Relaxed structures: NiB

In NiB, every Ni atom was replaced by Pd or Pt. Each began in the structure of NiB, and the atoms and the lattice relaxed within its symmetry.

NiB (I41/amd), relaxed in optB88-vdW (VASP):
{"group": "I4_1/amd", "origin": 2, "cell": {"a": 2.971, "c": 14.744}, "sites": [["B", "8e", 0, 0.25, 0.2168], ["Ni", "8e", 0, 0.25, 0.0742]]}

NiB (I41/amd), relaxed in r2SCAN+SOC (our DFT code):
{"group": "I4_1/amd", "origin": 2, "cell": {"a": 2.938, "c": 14.661}, "sites": [["B", "8e", 0, 0.25, 0.2157], ["Ni", "8e", 0, 0.25, 0.0737]]}

NiB (I41/amd), relaxed in r2SCAN-L (VASP):
{"group": "I4_1/amd", "origin": 2, "cell": {"a": 2.954, "c": 14.698}, "sites": [["B", "8e", 0, 0.25, 0.2161], ["Ni", "8e", 0, 0.25, 0.0738]]}

NiB (I41/amd), relaxed in HSE06 (our DFT code):
{"group": "I4_1/amd", "origin": 2, "cell": {"a": 2.915, "c": 14.765}, "sites": [["B", "8e", 0, 0.25, 0.2152], ["Ni", "8e", 0, 0.25, 0.0737]]}

PdB (I41/amd), unstable to distortion according to a learned potential, relaxed in r2SCAN+SOC (our DFT code):
{"group": "I4_1/amd", "origin": 2, "cell": {"a": 3.358, "c": 14.986}, "sites": [["B", "8e", 0, 0.25, 0.2301], ["Pd", "8e", 0, 0.25, 0.077]]}

PdB (I41/amd), unstable to distortion according to a learned potential, relaxed in r2SCAN-L (VASP):
{"group": "I4_1/amd", "origin": 2, "cell": {"a": 3.386, "c": 15.039}, "sites": [["B", "8e", 0, 0.25, 0.018], ["Pd", "8e", 0, 0.25, 0.1723]]}

PdB (I41/amd), unstable to distortion according to a learned potential, relaxed in HSE06 (our DFT code):
{"group": "I4_1/amd", "origin": 2, "cell": {"a": 3.39, "c": 14.718}, "sites": [["B", "8e", 0, 0.25, 0.2346], ["Pd", "8e", 0, 0.25, 0.0778]]}

PtB (I41/amd), unstable to distortion according to a learned potential, relaxed in optB88-vdW (VASP):
{"group": "I4_1/amd", "origin": 2, "cell": {"a": 3.5, "c": 14.706}, "sites": [["B", "8e", 0, 0.25, 0.2311], ["Pt", "8e", 0, 0.25, 0.0804]]}

PtB (I41/amd), unstable to distortion according to a learned potential, relaxed in r2SCAN+SOC (our DFT code):
{"group": "I4_1/amd", "origin": 2, "cell": {"a": 3.404, "c": 14.977}, "sites": [["B", "8e", 0, 0.25, 0.0261], ["Pt", "8e", 0, 0.25, 0.1715]]}

PtB (I41/amd), unstable to distortion according to a learned potential, relaxed in r2SCAN-L (VASP):
{"group": "I4_1/amd", "origin": 2, "cell": {"a": 3.486, "c": 14.708}, "sites": [["B", "8e", 0, 0.25, 0.0197], ["Pt", "8e", 0, 0.25, 0.17]]}

PtB (I41/amd), held on the lattice of NiB, relaxed in r2SCAN (our DFT code):
{"group": "I4_1/amd", "origin": 2, "cell": {"a": 2.938, "c": 14.658}, "sites": [["B", "8e", 0, 0.25, 0.0317], ["Pt", "8e", 0, 0.25, 0.1747]]}

PtB (I41/amd), held on the lattice of NiB, relaxed in PBEsol (our DFT code):
{"group": "I4_1/amd", "origin": 2, "cell": {"a": 2.93, "c": 14.636}, "sites": [["B", "8e", 0, 0.25, 0.2182], ["Pt", "8e", 0, 0.25, 0.0752]]}

PtB (I41/amd), held on the lattice of NiB, relaxed in r2SCAN+SOC (our DFT code):
{"group": "I4_1/amd", "origin": 2, "cell": {"a": 2.938, "c": 14.661}, "sites": [["B", "8e", 0, 0.25, 0.2183], ["Pt", "8e", 0, 0.25, 0.0752]]}

PtB (I41/amd), held on the lattice of NiB, relaxed in r2SCAN-L (VASP):
{"group": "I4_1/amd", "origin": 2, "cell": {"a": 2.953, "c": 14.699}, "sites": [["B", "8e", 0, 0.25, 0.2187], ["Pt", "8e", 0, 0.25, 0.0754]]}

PtB (I41/amd), held on the lattice of NiB, relaxed in HSE06 (our DFT code):
{"group": "I4_1/amd", "origin": 2, "cell": {"a": 2.915, "c": 14.764}, "sites": [["B", "8e", 0, 0.25, 0.2178], ["Pt", "8e", 0, 0.25, 0.0751]]}
